Relaxed structures: Fm-3m HfO2(110) on P-3m1 CaCd2As2(10-11)

4 cells of HfO2(110) on 2 of CaCd2As2(10-11), with [1-11] along [2-1-1-3]; the film is strained by +4.4% and −4.8% in the plane and +1.0% along its normal. The learned potential PET-MAD placed the film on the substrate, for up to three pairs of terminations. DFT then relaxed up to 6 Å on each side of the interface, with the rest of the substrate held and the rest of the film rigid, and the same atoms of each slab alone.

The interface (28 As, 14 Ca, 28 Cd, 44 Hf and 88 O atoms), relaxed in r2SCAN+rVV10:
202
Lattice="2.1988 8.1054 0 -8.7953 0 0 0 0 56" pbc="T T F"
Cd -4.4 2.01 6.885
Cd -0.003 2.01 6.885
As -6.6 3.463 7.027
As -2.202 3.463 7.027
Ca -4.404 5.504 7.515
Ca -0.007 5.504 7.515
As -6.604 7.563 7.646
As -2.206 7.563 7.646
Cd -6.603 0.717 8.557
Cd -2.205 0.717 8.557
Cd -6.597 3.739 9.709
Cd -2.199 3.739 9.709
As -4.4 5.152 10.474
As -0.002 5.152 10.474
Ca -6.6 7.258 10.773
Ca -2.202 7.258 10.773
As -6.598 1.271 11.153
As -2.201 1.271 11.153
Cd -4.398 2.667 11.79
Cd 0 2.667 11.79
Cd -4.398 5.543 13.135
Cd 0 5.543 13.135
As -6.596 6.967 13.815
As -2.199 6.967 13.815
Ca -6.597 0.947 14.143
Ca -2.199 0.947 14.143
As -4.398 3.033 14.472
As 0 3.033 14.472
Cd -6.596 4.457 15.152
Cd -2.199 4.457 15.152
Cd -6.597 7.333 16.497
Cd -2.199 7.333 16.497
As -6.597 0.652 17.177
As -2.199 0.652 17.177
Ca -4.398 2.737 17.505
Ca 0 2.737 17.505
As -6.597 4.822 17.834
As -2.199 4.822 17.834
Cd -4.398 6.246 18.514
Cd 0 6.246 18.514
Cd -6.596 1.017 19.859
Cd -2.199 1.017 19.859
As -4.398 2.441 20.539
As 0 2.441 20.539
Ca -6.596 4.526 20.867
Ca -2.199 4.526 20.867
As -4.398 6.612 21.195
As 0 6.612 21.195
Cd -6.596 8.036 21.875
Cd -2.199 8.036 21.875
Cd -4.398 2.806 23.221
Cd 0 2.806 23.221
As -6.606 4.199 23.898
As -2.179 4.269 23.888
Ca -4.354 6.345 24.228
Ca -0.003 6.352 24.18
As -4.327 0.286 24.531
As -0.004 0.343 24.543
Cd -6.492 1.642 25.262
Cd -2.238 1.79 25.278
Cd -6.631 4.739 26.456
Cd -2.104 4.695 26.542
As -4.465 6.072 27.265
Ca -0.162 0.006 27.406
As 0.104 5.877 27.682
As -6.393 1.742 27.924
As -2.184 2.198 27.968
Cd -4.508 3.579 28.091
Cd 0.257 3.212 28.338
Ca -2.322 7.348 28.624
O -1.786 5.742 30.418
O -4.513 3.711 30.509
O 1.062 7.822 30.493
O -0.182 3.75 30.62
O -6.245 5.802 30.647
O -3.441 7.81 30.577
O -7.28 1.656 30.741
Hf 0.391 5.821 30.743
O -3.031 1.705 30.764
Hf -2.382 3.732 30.82
Hf -5.195 1.794 30.937
Hf -5.714 7.844 30.967
Hf -2.072 0.697 32.232
Hf -5.367 4.788 32.192
Hf -2.605 6.77 32.195
Hf 0.662 2.753 32.264
O -0.542 6.877 32.292
O -3.274 4.842 32.353
O -0.018 0.775 32.508
O -6.018 2.882 32.466
O -1.562 2.855 32.51
O 1.133 4.876 32.5
O -4.844 6.902 32.536
O -4.421 0.766 32.56
O -2.379 1.056 34.322
O -5.665 5.121 34.32
O -2.916 7.112 34.34
O -3.997 3.106 34.45
O 0.381 3.084 34.351
O -1.248 5.136 34.42
O -6.755 1.082 34.455
Hf -4.737 1.226 34.536
Hf -1.986 3.263 34.523
Hf 0.773 5.282 34.516
O 1.485 7.158 34.453
Hf -5.285 7.312 34.539
O -8.309 0.244 36.233
O -3.909 0.306 36.233
Hf -1.711 0.274 36.232
Hf -7.758 2.3 36.232
O -5.561 2.271 36.233
O -1.16 2.332 36.233
Hf -5.009 4.327 36.232
O -2.812 4.297 36.233
O -7.207 4.359 36.233
O -0.063 6.324 36.233
O -4.459 6.385 36.233
Hf -2.261 6.353 36.232
O -6.932 1.319 38.032
Hf -4.734 1.287 38.03
O -2.537 1.258 38.031
O -4.184 3.345 38.032
Hf -1.986 3.313 38.03
O 0.211 3.284 38.031
O -5.835 5.31 38.031
Hf 0.763 5.34 38.03
O -1.435 5.372 38.032
O -3.087 7.337 38.031
Hf -5.284 7.366 38.03
O 1.314 7.398 38.032
O -8.309 0.244 39.83
O -3.909 0.306 39.83
Hf -1.711 0.274 39.829
Hf -7.758 2.3 39.829
O -5.561 2.271 39.83
O -1.16 2.332 39.83
Hf -5.009 4.327 39.829
O -2.812 4.297 39.83
O -7.207 4.359 39.83
O -0.063 6.324 39.83
O -4.459 6.385 39.83
Hf -2.261 6.353 39.829
O -6.932 1.319 41.629
Hf -4.734 1.287 41.628
O -2.537 1.258 41.629
O -4.184 3.345 41.629
Hf -1.986 3.313 41.628
O 0.211 3.284 41.629
O -5.835 5.31 41.629
Hf 0.763 5.34 41.628
O -1.435 5.372 41.629
O -3.087 7.337 41.629
Hf -5.284 7.366 41.628
O 1.314 7.398 41.629
O -8.309 0.244 43.427
O -3.909 0.306 43.428
Hf -1.711 0.274 43.426
Hf -7.758 2.3 43.426
O -5.561 2.271 43.427
O -1.16 2.332 43.428
Hf -5.009 4.327 43.426
O -2.812 4.297 43.427
O -7.207 4.359 43.428
O -0.063 6.324 43.427
O -4.459 6.385 43.428
Hf -2.261 6.353 43.426
Hf -4.748 1.241 45.101
Hf -2 3.267 45.101
Hf 0.749 5.294 45.101
Hf -5.298 7.32 45.101
O -6.775 1.108 45.195
O -4.026 3.135 45.195
O -1.278 5.161 45.195
O 1.471 7.188 45.195
O -2.398 1.094 45.353
O 0.35 3.12 45.353
O -5.696 5.147 45.353
O -2.948 7.173 45.353
O -4.421 0.907 47.136
O -1.673 2.933 47.136
O 1.076 4.96 47.136
O -4.971 6.986 47.136
O -0.081 0.915 47.268
O -6.128 2.941 47.268
O -3.379 4.967 47.268
O -0.631 6.994 47.268
Hf -2.159 0.815 47.515
Hf 0.59 2.842 47.515
Hf -5.457 4.868 47.515
Hf -2.708 6.894 47.515
Hf -5.238 1.855 48.743
Hf -2.489 3.881 48.743
Hf 0.26 5.908 48.743
Hf -5.787 7.934 48.743
O -3.046 1.844 49.058
O -0.297 3.87 49.058
O -6.344 5.896 49.058
O -3.595 7.923 49.058
O -7.326 1.769 49.151
O -4.577 3.795 49.151
O -1.829 5.821 49.151
O 0.92 7.848 49.151

The strained slab of Fm-3m HfO2(110) alone (44 Hf and 88 O atoms), relaxed in r2SCAN+rVV10:
132
Lattice="2.1988 8.1054 0 -8.7953 0 0 0 0 32" pbc="T T F"
O -7.237 1.835 6.695
O -4.489 3.862 6.695
O -1.74 5.888 6.695
O 1.008 7.915 6.695
O -2.948 1.909 6.783
O -0.2 3.936 6.783
O -6.247 5.962 6.783
O -3.498 7.988 6.783
Hf -5.145 1.92 7.093
Hf -2.396 3.946 7.094
Hf 0.352 5.973 7.094
Hf -5.695 7.999 7.094
Hf -2.062 0.873 8.322
Hf 0.686 2.899 8.322
Hf -5.36 4.925 8.322
Hf -2.612 6.952 8.322
O 0.02 0.966 8.577
O -6.027 2.993 8.577
O -3.279 5.019 8.577
O -0.53 7.045 8.577
O -4.319 0.962 8.691
O -1.57 2.988 8.691
O 1.178 5.015 8.691
O -4.868 7.041 8.691
O -2.311 1.159 10.486
O 0.437 3.186 10.486
O -5.609 5.212 10.486
O -2.861 7.238 10.486
O -6.685 1.18 10.63
O -3.936 3.206 10.63
O -1.188 5.232 10.63
O 1.561 7.259 10.63
Hf -4.656 1.317 10.717
Hf -1.907 3.344 10.717
Hf 0.841 5.37 10.717
Hf -5.205 7.396 10.717
O -8.226 0.321 12.402
O -3.825 0.383 12.402
Hf -1.627 0.351 12.401
O -5.477 2.348 12.402
Hf -7.674 2.377 12.401
O -1.077 2.409 12.402
O -7.124 4.435 12.402
Hf -4.926 4.403 12.401
O -2.729 4.374 12.402
Hf -2.177 6.43 12.401
O 0.02 6.4 12.402
O -4.375 6.462 12.402
O -2.454 1.334 14.201
O -6.849 1.396 14.201
Hf -4.651 1.364 14.2
O -4.1 3.422 14.201
Hf -1.902 3.39 14.2
O 0.295 3.361 14.201
O -5.752 5.387 14.201
O -1.352 5.448 14.201
Hf 0.846 5.417 14.2
Hf -5.201 7.443 14.2
O -3.003 7.413 14.201
O 1.397 7.475 14.201
O -8.226 0.321 16
O -3.825 0.383 16
Hf -1.627 0.351 15.999
O -5.477 2.348 16
Hf -7.674 2.377 15.999
O -1.077 2.409 16
O -7.124 4.435 16
Hf -4.926 4.403 15.999
O -2.729 4.374 16
Hf -2.177 6.43 15.999
O 0.02 6.4 16
O -4.375 6.462 16
O -2.454 1.334 17.798
O -6.849 1.396 17.799
Hf -4.651 1.364 17.797
O -4.1 3.422 17.799
Hf -1.902 3.39 17.797
O 0.295 3.361 17.798
O -5.752 5.387 17.798
O -1.352 5.448 17.799
Hf 0.846 5.417 17.797
Hf -5.201 7.443 17.797
O -3.003 7.413 17.798
O 1.397 7.475 17.799
O -8.226 0.321 19.597
O -3.825 0.383 19.597
Hf -1.627 0.351 19.596
O -5.477 2.348 19.597
Hf -7.674 2.377 19.596
O -1.077 2.409 19.597
O -7.124 4.435 19.597
Hf -4.926 4.403 19.596
O -2.729 4.374 19.597
Hf -2.177 6.43 19.596
O 0.02 6.4 19.597
O -4.375 6.462 19.597
Hf -4.665 1.318 21.271
Hf -1.917 3.344 21.271
Hf 0.832 5.37 21.271
Hf -5.215 7.397 21.271
O -6.691 1.185 21.365
O -3.943 3.212 21.365
O -1.194 5.238 21.365
O 1.555 7.264 21.365
O -2.315 1.171 21.522
O 0.434 3.197 21.522
O -5.613 5.223 21.522
O -2.864 7.25 21.522
O -4.338 0.984 23.306
O -1.589 3.01 23.306
O 1.159 5.036 23.306
O -4.887 7.063 23.306
O 0.003 0.991 23.438
O -6.044 3.018 23.438
O -3.296 5.044 23.438
O -0.547 7.07 23.438
Hf -2.075 0.892 23.684
Hf 0.673 2.918 23.684
Hf -5.373 4.945 23.684
Hf -2.625 6.971 23.684
Hf -5.154 1.932 24.913
Hf -2.405 3.958 24.913
Hf 0.343 5.984 24.913
Hf -5.704 8.011 24.913
O -2.962 1.921 25.227
O -0.213 3.947 25.227
O -6.26 5.973 25.227
O -3.512 8 25.227
O -7.242 1.845 25.32
O -4.494 3.872 25.32
O -1.745 5.898 25.32
O 1.003 7.924 25.32
